Relaxed structures from a DFT study of interstitial H near the interface of pseudomorphic Al0.25Ga0.75N on GaN(0001)

They can include metastable forms and reference structures, such as a clean host or a free molecule. Learned potentials proposed many of the starting structures, and made any amorphous part.

A periodic cell (Al20Ga140HN160, charge +1), relaxed in HSE06:
321
Lattice="12.7344 0 0 0 11.0283 0 0 0 25.7721" pbc="T T T"
N 3.174 1.842 0.661
N 6.358 1.844 0.714
N 9.541 1.844 0.664
N 12.722 1.845 0.704
N 1.583 4.599 0.706
N 4.77 4.598 0.708
N 7.95 4.599 0.715
N 11.14 4.601 0.719
N 3.176 7.359 0.705
N 6.36 7.356 0.664
N 9.544 7.359 0.709
N 12.727 7.36 0.662
N 1.585 10.114 0.704
N 4.765 10.113 0.707
N 7.952 10.109 0.719
N 11.131 10.117 0.705
Ga 1.588 0.926 1.336
Ga 4.759 0.925 1.34
Ga 7.954 0.925 1.343
Ga 11.129 0.928 1.343
Ga 3.176 3.675 1.337
Ga 9.544 3.677 1.344
Ga 1.58 6.442 1.336
Ga 4.771 6.44 1.337
Ga 7.946 6.443 1.343
Ga 11.142 6.446 1.343
Ga 3.175 9.195 1.348
Ga 6.354 9.186 1.343
Ga 12.727 9.192 1.337
Ga 6.357 3.682 1.356
Ga 12.731 3.682 1.355
Ga 9.544 9.193 1.357
N 1.585 0.925 3.288
N 4.765 0.924 3.291
N 7.954 0.924 3.292
N 11.133 0.925 3.291
N 3.176 3.678 3.289
N 6.36 3.68 3.301
N 9.544 3.678 3.293
N 12.728 3.68 3.3
N 1.583 6.439 3.289
N 4.77 6.438 3.289
N 7.95 6.439 3.293
N 11.138 6.44 3.293
N 3.175 9.195 3.296
N 6.359 9.192 3.293
N 9.544 9.195 3.301
N 12.726 9.194 3.288
Ga 3.176 1.843 3.934
Ga 6.359 1.841 3.933
Ga 9.543 1.842 3.938
Ga 12.728 1.841 3.933
Ga 1.587 4.601 3.932
Ga 4.767 4.6 3.932
Ga 7.953 4.6 3.934
Ga 11.136 4.6 3.933
Ga 3.176 7.356 3.93
Ga 6.359 7.356 3.936
Ga 9.544 7.355 3.935
Ga 12.729 7.358 3.935
Ga 1.584 10.114 3.93
Ga 4.768 10.114 3.932
Ga 7.95 10.113 3.933
Ga 11.137 10.114 3.934
N 3.177 1.842 5.886
N 6.361 1.841 5.885
N 9.545 1.842 5.888
N 12.728 1.841 5.885
N 1.586 4.599 5.884
N 4.769 4.599 5.885
N 7.954 4.599 5.886
N 11.137 4.599 5.885
N 3.178 7.356 5.883
N 6.361 7.356 5.887
N 9.545 7.356 5.887
N 12.729 7.357 5.886
N 1.585 10.114 5.883
N 4.769 10.113 5.885
N 7.953 10.113 5.885
N 11.137 10.114 5.886
Ga 1.585 0.922 6.523
Ga 4.769 0.923 6.523
Ga 7.952 0.922 6.524
Ga 11.137 0.923 6.524
Ga 3.178 3.68 6.522
Ga 6.361 3.68 6.523
Ga 9.545 3.681 6.524
Ga 12.729 3.68 6.523
Ga 1.587 6.437 6.522
Ga 4.769 6.437 6.523
Ga 7.953 6.437 6.524
Ga 11.137 6.437 6.523
Ga 3.177 9.194 6.522
Ga 6.361 9.194 6.523
Ga 9.545 9.194 6.524
Ga 12.729 9.195 6.523
N 1.586 0.922 8.476
N 4.77 0.922 8.477
N 7.954 0.922 8.478
N 11.138 0.922 8.478
N 3.179 3.68 8.476
N 6.362 3.679 8.479
N 9.546 3.679 8.478
N 12.729 3.679 8.479
N 1.587 6.436 8.476
N 4.77 6.436 8.476
N 7.954 6.436 8.477
N 11.137 6.436 8.477
N 3.178 9.193 8.478
N 6.362 9.194 8.477
N 9.546 9.194 8.48
N 12.729 9.194 8.477
Ga 3.179 1.841 9.11
Ga 6.362 1.84 9.113
Ga 9.546 1.841 9.111
Ga 12.73 1.84 9.113
Ga 1.588 4.599 9.112
Ga 4.769 4.599 9.112
Ga 7.955 4.599 9.113
Ga 11.137 4.599 9.113
Ga 3.179 7.354 9.112
Ga 6.362 7.355 9.11
Ga 9.546 7.354 9.112
Ga 12.73 7.355 9.109
Ga 1.586 10.113 9.112
Ga 4.771 10.113 9.112
Ga 7.953 10.113 9.113
Ga 11.139 10.113 9.113
N 3.18 1.841 11.064
N 6.363 1.838 11.071
N 9.547 1.841 11.066
N 12.731 1.838 11.071
N 1.591 4.599 11.069
N 4.769 4.599 11.07
N 7.957 4.599 11.071
N 11.136 4.599 11.071
N 3.18 7.352 11.07
N 6.363 7.354 11.065
N 9.547 7.352 11.07
N 12.731 7.355 11.064
N 1.586 10.113 11.069
N 4.773 10.113 11.07
N 7.952 10.113 11.071
N 11.141 10.113 11.071
Ga 1.591 0.922 11.703
Ga 4.769 0.922 11.704
Ga 7.957 0.923 11.705
Ga 11.137 0.923 11.704
Ga 3.18 3.676 11.704
Ga 6.363 3.679 11.692
Ga 9.547 3.676 11.704
Ga 12.731 3.679 11.691
Ga 1.586 6.437 11.704
Ga 4.773 6.437 11.704
Ga 7.953 6.437 11.703
Ga 11.141 6.438 11.703
Ga 3.18 9.193 11.693
Ga 6.362 9.19 11.703
Ga 9.546 9.192 11.691
Ga 12.731 9.19 11.703
N 6.363 3.678 13.643
N 12.733 3.679 13.642
N 3.18 9.192 13.644
N 9.547 9.191 13.642
N 1.62 0.938 13.667
N 4.742 0.938 13.667
N 7.986 0.938 13.67
N 11.11 0.938 13.67
N 3.181 3.643 13.668
N 9.548 3.644 13.67
N 1.559 6.452 13.667
N 4.802 6.452 13.668
N 7.925 6.453 13.667
N 11.17 6.454 13.666
N 6.362 9.157 13.667
N 12.732 9.157 13.666
Ga 0.001 1.843 14.273
Al 3.181 1.841 14.264
Ga 6.362 1.843 14.275
Al 9.548 1.84 14.264
Ga 1.589 4.597 14.277
Ga 4.774 4.596 14.278
Ga 7.953 4.597 14.275
Ga 11.144 4.598 14.273
Ga 3.181 7.356 14.278
Al 6.363 7.354 14.264
Ga 9.548 7.355 14.276
Al 12.733 7.354 14.264
Ga 1.591 10.11 14.277
Ga 4.77 10.11 14.277
Ga 7.956 10.107 14.274
Ga 11.139 10.107 14.272
N 3.182 1.84 16.164
N 9.55 1.839 16.169
N 0.003 1.877 16.235
N 6.362 1.875 16.238
N 1.561 4.58 16.238
N 4.805 4.579 16.24
N 7.925 4.58 16.238
N 11.174 4.582 16.235
N -0.001 7.354 16.163
N 3.182 7.389 16.239
N 6.364 7.353 16.164
N 9.548 7.388 16.238
N 1.62 10.094 16.239
N 4.742 10.093 16.239
N 7.985 10.089 16.236
N 11.11 10.088 16.235
Ga 1.6 0.925 16.832
Ga 4.764 0.923 16.834
Ga 7.955 0.918 16.817
Ga 11.146 0.918 16.81
Al 0.001 3.681 16.828
Ga 3.182 3.671 16.835
Al 6.365 3.678 16.833
Ga 9.55 3.68 16.817
Ga 1.584 6.439 16.835
Ga 4.778 6.438 16.836
Ga 7.948 6.441 16.833
Ga 11.149 6.442 16.832
Ga 0 9.182 16.832
Al 3.181 9.191 16.832
Ga 6.361 9.181 16.834
Al 9.547 9.189 16.828
N 0 3.68 18.728
N 6.37 3.674 18.735
N 3.179 9.192 18.73
N 9.546 9.191 18.728
N 1.624 0.941 18.797
N 4.74 0.938 18.799
N 7.991 0.933 18.786
N 11.129 0.928 18.783
N 3.183 3.641 18.798
N 9.556 3.641 18.786
N 1.557 6.454 18.798
N 4.804 6.451 18.798
N 7.925 6.453 18.799
N 11.173 6.456 18.797
N 6.362 9.152 18.798
N 12.732 9.155 18.797
Al 9.576 1.823 19.273
Al 3.182 1.843 19.395
Ga 6.36 1.84 19.388
Ga 0.007 1.853 19.382
Ga 1.588 4.597 19.396
Ga 4.781 4.592 19.398
Ga 7.954 4.598 19.387
Ga 11.153 4.599 19.387
Al 0 7.355 19.393
Ga 3.181 7.361 19.398
Al 6.361 7.35 19.395
Ga 9.549 7.36 19.395
Ga 1.596 10.108 19.395
Ga 4.763 10.104 19.397
Ga 7.958 10.099 19.387
Ga 11.134 10.098 19.382
H 8.556 2.415 20.979
N 9.423 1.911 21.227
N 3.172 1.845 21.288
N 6.358 7.342 21.288
N -0.001 7.37 21.287
N 6.376 1.867 21.364
N 12.704 1.889 21.352
N 1.56 4.583 21.358
N 4.811 4.573 21.361
N 7.941 4.568 21.364
N 11.195 4.604 21.355
N 3.179 7.393 21.359
N 9.548 7.39 21.359
N 1.613 10.102 21.358
N 4.735 10.093 21.36
N 7.975 10.06 21.356
N 11.084 10.113 21.352
Ga 7.87 0.811 22.04
Ga 1.597 0.929 21.964
Ga 4.747 0.924 21.965
Ga 11.196 0.89 21.992
Al 0.008 3.693 21.971
Ga 3.182 3.674 21.966
Al 6.361 3.678 21.979
Ga 9.602 3.805 22.041
Ga 1.583 6.445 21.965
Ga 4.772 6.434 21.966
Ga 7.941 6.448 21.966
Ga 11.159 6.468 21.969
Ga 0 9.189 21.964
Al 3.174 9.193 21.965
Ga 6.339 9.159 21.968
Al 9.538 9.181 21.971
N 1.611 0.948 23.916
N 4.731 0.943 23.919
N 7.98 0.932 23.946
N 11.084 0.954 23.906
N 3.177 3.642 23.921
N 6.364 3.678 23.866
N 9.552 3.651 23.946
N 12.727 3.685 23.86
N 1.549 6.461 23.92
N 4.801 6.456 23.921
N 7.917 6.456 23.921
N 11.171 6.461 23.923
N 3.172 9.197 23.857
N 6.357 9.152 23.922
N 9.54 9.194 23.86
N 12.72 9.163 23.917
Al 3.173 1.845 24.538
Al 9.535 1.847 24.55
Ga 6.345 1.851 24.546
Ga 12.73 1.859 24.535
Ga 1.586 4.602 24.531
Ga 4.77 4.598 24.533
Ga 7.937 4.604 24.547
Ga 3.176 7.364 24.529
Al 6.356 7.353 24.541
Ga 9.543 7.358 24.535
Al 12.73 7.362 24.54
Ga 1.588 10.114 24.529
Ga 4.759 10.11 24.531
Ga 11.123 10.105 24.535
Ga 11.159 4.61 24.555
Ga 7.952 10.089 24.554

A periodic cell (Al20Ga140HN160, net moment 1 μB), relaxed in HSE06:
321
Lattice="12.7344 0 0 0 11.0283 0 0 0 25.7721" pbc="T T T"
N 3.18 1.841 0.668
N 6.364 1.842 0.711
N 9.548 1.84 0.667
N 12.732 1.843 0.712
N 1.587 4.596 0.71
N 4.774 4.596 0.711
N 7.954 4.597 0.711
N 11.142 4.597 0.712
N 3.18 7.356 0.71
N 6.363 7.355 0.667
N 9.548 7.357 0.712
N 12.731 7.354 0.666
N 1.591 10.11 0.71
N 4.77 10.11 0.712
N 7.958 10.11 0.712
N 11.138 10.11 0.712
Ga 1.593 0.924 1.335
Ga 4.767 0.924 1.334
Ga 7.96 0.924 1.334
Ga 11.135 0.924 1.335
Ga 3.18 3.673 1.335
Ga 6.364 3.678 1.347
Ga 9.547 3.673 1.334
Ga 12.732 3.679 1.348
Ga 1.584 6.438 1.334
Ga 4.776 6.438 1.335
Ga 7.951 6.439 1.334
Ga 11.145 6.438 1.335
Ga 3.18 9.192 1.347
Ga 6.364 9.187 1.336
Ga 9.548 9.192 1.349
Ga 12.732 9.186 1.335
N 1.59 0.922 3.292
N 4.77 0.922 3.291
N 7.957 0.922 3.291
N 11.137 0.922 3.292
N 3.18 3.676 3.292
N 6.364 3.678 3.299
N 9.547 3.676 3.291
N 12.731 3.678 3.3
N 1.587 6.436 3.291
N 4.774 6.437 3.291
N 7.954 6.437 3.291
N 11.141 6.437 3.292
N 3.18 9.192 3.299
N 6.364 9.19 3.292
N 9.547 9.193 3.3
N 12.731 9.19 3.291
Ga 3.18 1.84 3.931
Ga 6.364 1.839 3.928
Ga 9.547 1.84 3.931
Ga 12.731 1.839 3.928
Ga 1.589 4.598 3.928
Ga 4.771 4.598 3.928
Ga 7.957 4.598 3.928
Ga 11.138 4.598 3.928
Ga 3.18 7.353 3.928
Ga 6.364 7.354 3.931
Ga 9.547 7.353 3.928
Ga 12.731 7.354 3.932
Ga 1.588 10.112 3.928
Ga 4.773 10.112 3.928
Ga 7.955 10.112 3.928
Ga 11.14 10.112 3.928
N 3.18 1.84 5.886
N 6.364 1.84 5.884
N 9.547 1.84 5.886
N 12.731 1.84 5.885
N 1.589 4.598 5.885
N 4.772 4.598 5.884
N 7.956 4.598 5.884
N 11.139 4.598 5.884
N 3.18 7.354 5.884
N 6.364 7.354 5.886
N 9.547 7.354 5.885
N 12.731 7.355 5.886
N 1.588 10.112 5.885
N 4.772 10.112 5.885
N 7.955 10.112 5.885
N 11.14 10.112 5.885
Ga 1.588 0.921 6.521
Ga 4.772 0.921 6.521
Ga 7.955 0.921 6.521
Ga 11.139 0.921 6.521
Ga 3.18 3.679 6.521
Ga 6.364 3.678 6.52
Ga 9.547 3.679 6.52
Ga 12.731 3.679 6.52
Ga 1.589 6.435 6.521
Ga 4.771 6.435 6.521
Ga 7.956 6.435 6.52
Ga 11.139 6.435 6.521
Ga 3.18 9.193 6.521
Ga 6.364 9.193 6.52
Ga 9.547 9.193 6.52
Ga 12.731 9.193 6.521
N 1.588 0.921 8.476
N 4.772 0.921 8.476
N 7.955 0.921 8.476
N 11.139 0.921 8.476
N 3.18 3.679 8.476
N 6.363 3.679 8.478
N 9.547 3.679 8.476
N 12.731 3.679 8.478
N 1.588 6.436 8.476
N 4.771 6.436 8.476
N 7.955 6.436 8.476
N 11.139 6.436 8.476
N 3.18 9.193 8.478
N 6.363 9.193 8.476
N 9.547 9.193 8.478
N 12.731 9.193 8.476
Ga 3.18 1.84 9.11
Ga 6.364 1.839 9.112
Ga 9.547 1.84 9.11
Ga 12.731 1.839 9.113
Ga 1.589 4.598 9.113
Ga 4.771 4.598 9.112
Ga 7.957 4.598 9.112
Ga 11.138 4.598 9.113
Ga 3.18 7.354 9.113
Ga 6.364 7.355 9.11
Ga 9.547 7.353 9.112
Ga 12.731 7.355 9.11
Ga 1.587 10.112 9.113
Ga 4.773 10.112 9.113
Ga 7.954 10.112 9.112
Ga 11.14 10.112 9.113
N 3.18 1.84 11.064
N 6.363 1.838 11.069
N 9.547 1.84 11.064
N 12.731 1.838 11.069
N 1.591 4.599 11.069
N 4.769 4.599 11.069
N 7.958 4.599 11.069
N 11.137 4.599 11.069
N 3.18 7.352 11.069
N 6.364 7.355 11.063
N 9.547 7.352 11.069
N 12.731 7.355 11.064
N 1.586 10.113 11.07
N 4.774 10.113 11.069
N 7.953 10.113 11.069
N 11.142 10.113 11.069
Ga 1.59 0.923 11.708
Ga 4.769 0.922 11.707
Ga 7.957 0.922 11.706
Ga 11.137 0.922 11.707
Ga 3.179 3.676 11.707
Ga 6.363 3.679 11.694
Ga 9.547 3.676 11.706
Ga 12.731 3.678 11.695
Ga 1.586 6.437 11.708
Ga 4.774 6.437 11.707
Ga 7.953 6.437 11.706
Ga 11.141 6.437 11.707
Ga 3.18 9.193 11.697
Ga 6.363 9.19 11.707
Ga 9.548 9.193 11.695
Ga 12.731 9.191 11.708
N 6.363 3.679 13.642
N 12.732 3.678 13.643
N 3.179 9.193 13.645
N 9.548 9.192 13.643
N 1.618 0.939 13.669
N 4.74 0.938 13.667
N 7.985 0.938 13.666
N 11.109 0.939 13.667
N 3.179 3.643 13.667
N 9.548 3.644 13.666
N 1.558 6.453 13.668
N 4.801 6.454 13.666
N 7.925 6.454 13.666
N 11.17 6.455 13.666
N 6.362 9.157 13.666
N 12.731 9.159 13.669
Al 3.179 1.841 14.271
Ga 6.363 1.842 14.281
Al 9.548 1.84 14.267
Ga 12.73 1.842 14.285
Ga 1.587 4.597 14.284
Ga 4.771 4.598 14.281
Ga 7.954 4.597 14.281
Ga 11.143 4.598 14.28
Ga 3.18 7.357 14.285
Al 6.363 7.354 14.27
Ga 9.547 7.356 14.284
Al 12.731 7.356 14.271
Ga 1.589 10.111 14.285
Ga 4.77 10.111 14.285
Ga 7.957 10.108 14.28
Ga 11.137 10.111 14.285
N 3.18 1.841 16.166
N 9.547 1.84 16.161
N 6.363 1.875 16.236
N 12.729 1.876 16.242
N 1.558 4.581 16.241
N 4.798 4.582 16.235
N 7.925 4.58 16.236
N 11.174 4.583 16.235
N 3.18 7.391 16.241
N 6.363 7.353 16.166
N 9.548 7.388 16.241
N 12.732 7.356 16.166
N 1.618 10.095 16.242
N 4.741 10.094 16.241
N 7.986 10.088 16.235
N 11.108 10.095 16.242
Ga 1.595 0.927 16.846
Ga 4.765 0.926 16.845
Ga 7.962 0.92 16.831
Ga 11.129 0.927 16.848
Ga 3.18 3.671 16.844
Al 6.36 3.68 16.83
Ga 9.551 3.673 16.831
Al 12.732 3.679 16.84
Ga 1.581 6.441 16.845
Ga 4.778 6.44 16.844
Ga 7.948 6.438 16.844
Ga 11.147 6.44 16.844
Al 3.179 9.194 16.841
Ga 6.363 9.183 16.844
Al 9.547 9.191 16.84
Ga 12.73 9.186 16.846
N 0 3.679 18.733
N 6.347 3.688 18.716
N 3.179 9.194 18.734
N 9.549 9.188 18.733
N 1.619 0.941 18.803
N 4.739 0.94 18.803
N 7.986 0.914 18.781
N 11.099 0.945 18.806
N 3.178 3.641 18.802
N 9.569 3.655 18.781
N 1.556 6.455 18.802
N 4.802 6.456 18.802
N 7.923 6.452 18.803
N 11.175 6.458 18.802
N 6.361 9.15 18.802
N 12.73 9.158 18.803
Al 3.179 1.841 19.405
Ga 12.727 1.849 19.406
Ga 6.369 1.85 19.4
Al 9.53 1.85 19.405
Ga 1.582 4.594 19.406
Ga 4.774 4.596 19.404
Ga 7.949 4.587 19.4
Ga 11.154 4.598 19.403
Ga 3.179 7.364 19.406
Al 6.362 7.352 19.405
Ga 9.549 7.36 19.406
Al 12.732 7.358 19.405
Ga 1.594 10.11 19.407
Ga 4.765 10.108 19.406
Ga 7.961 10.098 19.403
Ga 11.13 10.111 19.406
H 7.983 2.743 20.297
N 3.177 1.84 21.296
N 9.563 1.832 21.315
N 6.362 7.357 21.297
N 12.732 7.354 21.296
N 0 1.878 21.366
N 6.348 1.867 21.382
N 1.557 4.578 21.366
N 4.804 4.579 21.365
N 7.925 4.597 21.383
N 11.174 4.58 21.365
N 3.18 7.39 21.366
N 9.55 7.395 21.366
N 1.621 10.092 21.366
N 4.736 10.09 21.366
N 7.988 10.091 21.365
N 11.11 10.091 21.366
Ga 1.596 0.925 21.97
Ga 4.75 0.917 21.976
Ga 7.962 0.917 21.98
Ga 11.148 0.917 21.978
Ga 3.18 3.669 21.969
Al 6.36 3.68 21.976
Ga 9.555 3.675 21.98
Al 12.732 3.678 21.971
Ga 1.581 6.438 21.969
Ga 4.779 6.44 21.969
Ga 11.148 6.441 21.969
Ga 7.949 6.456 21.976
Al 3.178 9.19 21.97
Ga 6.361 9.185 21.97
Al 9.55 9.194 21.971
Ga 12.733 9.181 21.969
N 1.623 0.941 23.927
N 4.734 0.939 23.932
N 7.99 0.94 23.932
N 11.108 0.939 23.933
N 3.18 3.638 23.927
N 9.549 3.64 23.932
N 6.363 3.679 23.868
N 12.731 3.678 23.865
N 1.554 6.454 23.926
N 4.806 6.455 23.927
N 7.922 6.46 23.932
N 11.174 6.455 23.927
N 3.18 9.191 23.864
N 6.363 9.153 23.927
N 9.548 9.193 23.865
N 12.732 9.152 23.927
Ga -0.001 1.846 24.532
Al 3.179 1.84 24.541
Ga 6.362 1.844 24.53
Al 9.549 1.839 24.54
Ga 1.585 4.595 24.529
Ga 4.775 4.595 24.53
Ga 7.951 4.597 24.53
Ga 11.146 4.596 24.532
Ga 3.18 7.359 24.529
Al 6.363 7.356 24.541
Ga 9.549 7.361 24.531
Al 12.732 7.354 24.538
Ga 1.593 10.108 24.529
Ga 4.766 10.107 24.532
Ga 7.96 10.107 24.532
Ga 11.136 10.107 24.532

A periodic cell (Al20Ga140HN160, charge -1), relaxed in HSE06:
321
Lattice="12.7344 0 0 0 11.0283 0 0 0 25.7721" pbc="T T T"
N 3.178 1.84 0.672
N 6.363 1.842 0.715
N 9.549 1.84 0.673
N 12.73 1.841 0.715
N 1.585 4.594 0.716
N 4.771 4.596 0.719
N 7.955 4.596 0.719
N 11.141 4.594 0.716
N 3.179 7.353 0.72
N 6.363 7.351 0.673
N 9.548 7.353 0.72
N 12.73 7.353 0.672
N 1.588 10.11 0.72
N 4.768 10.108 0.715
N 7.958 10.108 0.715
N 11.139 10.11 0.72
Ga 1.592 0.923 1.335
Ga 4.767 0.922 1.329
Ga 7.959 0.922 1.329
Ga 11.134 0.923 1.335
Ga 3.179 3.671 1.335
Ga 6.363 3.677 1.344
Ga 9.547 3.671 1.335
Ga 12.73 3.676 1.347
Ga 1.582 6.436 1.335
Ga 4.776 6.437 1.336
Ga 7.95 6.437 1.336
Ga 11.144 6.436 1.335
Ga 3.18 9.191 1.346
Ga 6.363 9.186 1.329
Ga 9.546 9.191 1.346
Ga 12.73 9.185 1.337
N 1.589 0.921 3.295
N 4.769 0.921 3.292
N 7.957 0.921 3.292
N 11.137 0.921 3.295
N 3.179 3.675 3.295
N 6.363 3.677 3.301
N 9.547 3.675 3.295
N 12.73 3.677 3.302
N 1.585 6.434 3.295
N 4.773 6.435 3.296
N 7.953 6.435 3.296
N 11.141 6.434 3.295
N 3.179 9.191 3.302
N 6.363 9.189 3.292
N 9.547 9.191 3.302
N 12.73 9.188 3.296
Ga 3.18 1.839 3.93
Ga 6.363 1.838 3.925
Ga 9.546 1.839 3.93
Ga 12.73 1.838 3.929
Ga 1.588 4.596 3.928
Ga 4.77 4.596 3.927
Ga 7.955 4.596 3.927
Ga 11.138 4.596 3.929
Ga 3.179 7.352 3.928
Ga 6.363 7.354 3.931
Ga 9.547 7.352 3.928
Ga 12.73 7.352 3.933
Ga 1.587 10.111 3.928
Ga 4.772 10.111 3.926
Ga 7.954 10.111 3.926
Ga 11.139 10.111 3.928
N 3.179 1.839 5.887
N 6.363 1.838 5.884
N 9.547 1.839 5.887
N 12.73 1.839 5.886
N 1.587 4.596 5.886
N 4.77 4.596 5.885
N 7.955 4.596 5.885
N 11.138 4.596 5.886
N 3.179 7.352 5.885
N 6.363 7.353 5.887
N 9.547 7.352 5.886
N 12.73 7.353 5.888
N 1.587 10.11 5.886
N 4.771 10.11 5.884
N 7.954 10.11 5.884
N 11.139 10.11 5.886
Ga 1.587 0.919 6.521
Ga 4.771 0.919 6.52
Ga 7.954 0.919 6.52
Ga 11.139 0.919 6.521
Ga 3.179 3.677 6.521
Ga 6.363 3.676 6.519
Ga 9.546 3.677 6.521
Ga 12.73 3.677 6.522
Ga 1.588 6.434 6.522
Ga 4.77 6.434 6.521
Ga 7.955 6.434 6.521
Ga 11.138 6.434 6.522
Ga 3.179 9.191 6.521
Ga 6.363 9.191 6.52
Ga 9.546 9.191 6.521
Ga 12.73 9.191 6.522
N 1.587 0.919 8.476
N 4.771 0.919 8.474
N 7.955 0.919 8.474
N 11.139 0.919 8.475
N 3.178 3.677 8.475
N 6.363 3.677 8.476
N 9.547 3.677 8.475
N 12.73 3.677 8.479
N 1.587 6.434 8.477
N 4.77 6.434 8.475
N 7.955 6.434 8.475
N 11.138 6.434 8.477
N 3.179 9.191 8.477
N 6.363 9.191 8.475
N 9.547 9.191 8.477
N 12.73 9.191 8.476
Ga 3.179 1.839 9.112
Ga 6.363 1.838 9.113
Ga 9.547 1.839 9.112
Ga 12.73 1.838 9.115
Ga 1.588 4.597 9.116
Ga 4.77 4.596 9.113
Ga 7.956 4.596 9.113
Ga 11.137 4.597 9.116
Ga 3.179 7.351 9.115
Ga 6.363 7.352 9.112
Ga 9.547 7.351 9.115
Ga 12.73 7.353 9.115
Ga 1.586 10.11 9.115
Ga 4.772 10.11 9.113
Ga 7.954 10.11 9.113
Ga 11.14 10.11 9.115
N 3.178 1.84 11.062
N 6.363 1.836 11.065
N 9.548 1.84 11.062
N 12.73 1.837 11.068
N 1.589 4.599 11.07
N 4.769 4.597 11.065
N 7.957 4.597 11.065
N 11.137 4.599 11.07
N 3.179 7.35 11.068
N 9.547 7.35 11.068
N 6.363 7.35 11.062
N 12.73 7.354 11.067
N 1.584 10.11 11.068
N 4.773 10.11 11.066
N 7.953 10.11 11.066
N 11.142 10.11 11.068
Ga 1.588 0.92 11.71
Ga 4.769 0.921 11.707
Ga 7.957 0.921 11.707
Ga 11.138 0.92 11.71
Ga 3.179 3.676 11.71
Ga 6.363 3.678 11.697
Ga 9.546 3.676 11.71
Ga 12.73 3.678 11.702
Ga 1.586 6.436 11.716
Ga 4.771 6.433 11.711
Ga 7.954 6.433 11.711
Ga 11.14 6.436 11.716
Ga 3.178 9.19 11.7
Ga 6.363 9.187 11.708
Ga 9.547 9.19 11.7
Ga 12.73 9.19 11.716
N 6.363 3.678 13.638
N 12.73 3.678 13.646
N 3.177 9.189 13.641
N 9.549 9.189 13.641
N 1.614 0.935 13.663
N 4.738 0.938 13.659
N 7.988 0.938 13.659
N 11.112 0.934 13.663
N 3.178 3.646 13.663
N 9.548 3.646 13.663
N 4.797 6.447 13.664
N 7.929 6.447 13.664
N 1.557 6.454 13.672
N 11.169 6.454 13.672
N 6.363 9.151 13.66
N 12.73 9.158 13.673
Al 3.174 1.841 14.264
Ga 6.363 1.841 14.283
Al 9.552 1.842 14.264
Ga 12.73 1.841 14.293
Ga 1.586 4.597 14.294
Ga 4.775 4.591 14.296
Ga 7.951 4.591 14.295
Ga 11.14 4.597 14.294
Al 6.363 7.344 14.266
Ga 3.182 7.357 14.298
Ga 9.544 7.357 14.298
Al 12.73 7.356 14.282
Ga 1.592 10.108 14.298
Ga 4.769 10.108 14.284
Ga 7.957 10.108 14.284
Ga 11.134 10.108 14.298
N 3.163 1.848 16.144
N 9.564 1.848 16.144
N 6.364 7.329 16.146
N 6.364 1.869 16.223
N 12.731 1.878 16.243
N 1.556 4.586 16.245
N 4.804 4.568 16.247
N 7.923 4.568 16.247
N 11.17 4.586 16.245
N 12.731 7.358 16.173
N 4.742 10.091 16.224
N 7.984 10.092 16.224
N 3.185 7.391 16.25
N 9.542 7.391 16.25
N 1.623 10.093 16.25
N 11.104 10.092 16.251
Ga 4.751 0.93 16.828
Ga 7.976 0.93 16.828
Al 12.73 3.682 16.85
Ga 6.363 9.163 16.828
Ga 1.596 0.928 16.853
Ga 11.131 0.927 16.853
Ga 3.177 3.666 16.853
Al 6.363 3.655 16.868
Ga 9.549 3.666 16.853
Ga 1.583 6.446 16.858
Ga 4.783 6.429 16.857
Ga 7.944 6.429 16.857
Ga 11.143 6.446 16.859
Al 3.195 9.199 16.869
Al 9.531 9.199 16.87
Ga 12.73 9.188 16.862
N 4.663 0.98 18.739
N 8.065 0.981 18.739
N 12.73 3.686 18.741
N 6.363 9.06 18.74
N 1.605 0.942 18.808
N 11.122 0.942 18.808
N 6.363 3.632 18.756
N 3.163 3.65 18.808
N 9.564 3.651 18.808
N 4.798 6.424 18.811
N 7.929 6.424 18.811
N 1.557 6.467 18.813
N 11.17 6.467 18.813
N 3.211 9.208 18.757
N 9.515 9.209 18.757
N 12.73 9.162 18.815
Ga 6.364 1.72 19.446
Al 3.161 1.848 19.399
Al 9.566 1.848 19.399
Ga 12.731 1.85 19.414
Ga 1.58 4.606 19.413
Ga 4.787 4.562 19.413
Ga 7.939 4.562 19.413
Ga 11.146 4.606 19.413
Al 6.364 7.323 19.399
Ga 3.195 7.378 19.412
Ga 9.531 7.379 19.412
Al 12.731 7.364 19.414
Ga 1.615 10.107 19.412
Ga 11.111 10.107 19.412
Ga 4.872 10.165 19.446
Ga 7.854 10.166 19.447
H 6.363 11.026 20.069
N 3.181 1.838 21.299
N 9.546 1.838 21.299
N 6.364 7.355 21.299
N 12.731 7.352 21.307
N 6.364 1.919 21.428
N 12.731 1.876 21.376
N 1.554 4.575 21.375
N 4.8 4.584 21.379
N 7.927 4.584 21.379
N 11.173 4.575 21.375
N 3.172 7.385 21.377
N 9.555 7.385 21.377
N 1.614 10.091 21.377
N 4.702 10.069 21.428
N 8.026 10.069 21.429
N 11.113 10.091 21.377
Ga 1.6 0.923 21.97
Ga 4.776 0.918 21.971
Ga 7.952 0.917 21.972
Ga 11.127 0.923 21.97
Ga 3.183 3.665 21.97
Al 6.364 3.698 21.989
Ga 9.543 3.665 21.97
Al 12.73 3.675 21.974
Ga 1.58 6.434 21.972
Ga 4.778 6.445 21.969
Ga 7.949 6.445 21.969
Ga 11.147 6.435 21.972
Al 3.162 9.181 21.989
Ga 6.364 9.195 21.971
Al 9.565 9.181 21.989
Ga 12.731 9.185 21.971
N 1.622 0.939 23.935
N 4.735 0.941 23.942
N 7.992 0.941 23.942
N 11.105 0.939 23.935
N 3.179 3.637 23.935
N 9.547 3.637 23.935
N 6.363 3.691 23.889
N 12.73 3.675 23.871
N 1.552 6.45 23.936
N 4.804 6.457 23.935
N 7.923 6.457 23.936
N 11.175 6.45 23.936
N 6.363 9.15 23.942
N 3.167 9.184 23.888
N 9.559 9.184 23.888
N 12.73 9.15 23.936
Al 3.181 1.838 24.54
Ga 6.364 1.848 24.523
Al 9.546 1.838 24.54
Ga 12.731 1.842 24.528
Ga 1.583 4.591 24.529
Ga 4.773 4.598 24.533
Ga 7.954 4.598 24.533
Ga 11.143 4.591 24.529
Ga 3.177 7.355 24.535
Al 6.364 7.355 24.54
Ga 9.55 7.355 24.535
Al 12.731 7.352 24.54
Ga 1.589 10.108 24.535
Ga 4.764 10.106 24.523
Ga 7.963 10.106 24.523
Ga 11.138 10.108 24.535
